Relaxed crystal structures

Pt7Ag (Fm-3m), relaxed in r2SCAN:
{"group": "Fm-3m", "cell": {"a": 7.902}, "sites": [["Pt", "4a", 0, 0, 0], ["Pt", "24d", 0, 0.25, 0.25], ["Ag", "4b", 0.5, 0.5, 0.5]]}

ScPt7 (Fm-3m), relaxed in r2SCAN:
{"group": "Fm-3m", "cell": {"a": 7.924}, "sites": [["Sc", "4a", 0, 0, 0], ["Pt", "4b", 0.5, 0.5, 0.5], ["Pt", "24d", 0, 0.25, 0.25]]}

LiPt7 (Fm-3m), relaxed in PBEsol:
{"group": "Fm-3m", "cell": {"a": 7.751}, "sites": [["Li", "4a", 0, 0, 0], ["Pt", "4b", 0.5, 0.5, 0.5], ["Pt", "24d", 0, 0.25, 0.25]]}

Pt7Sn (Fm-3m), relaxed in r2SCAN:
{"group": "Fm-3m", "cell": {"a": 7.967}, "sites": [["Pt", "4a", 0, 0, 0], ["Pt", "24d", 0, 0.25, 0.25], ["Sn", "4b", 0.5, 0.5, 0.5]]}

TmPt7 (Fm-3m), relaxed in r2SCAN:
{"group": "Fm-3m", "cell": {"a": 7.998}, "sites": [["Tm", "4a", 0, 0, 0], ["Pt", "4b", 0.5, 0.5, 0.5], ["Pt", "24d", 0, 0.25, 0.25]]}

CoPt7 (Fm-3m), relaxed in r2SCAN:
{"group": "Fm-3m", "cell": {"a": 7.821}, "sites": [["Co", "4a", 0, 0, 0], ["Pt", "4b", 0.5, 0.5, 0.5], ["Pt", "24d", 0, 0.25, 0.25]]}

NiPt7 (Fm-3m), relaxed in r2SCAN:
{"group": "Fm-3m", "cell": {"a": 7.805}, "sites": [["Ni", "4a", 0, 0, 0], ["Pt", "4b", 0.5, 0.5, 0.5], ["Pt", "24d", 0, 0.25, 0.25]]}

RhPt7 (Fm-3m), relaxed in r2SCAN:
{"group": "Fm-3m", "cell": {"a": 7.855}, "sites": [["Rh", "4a", 0, 0, 0], ["Pt", "4b", 0.5, 0.5, 0.5], ["Pt", "24d", 0, 0.25, 0.25]]}
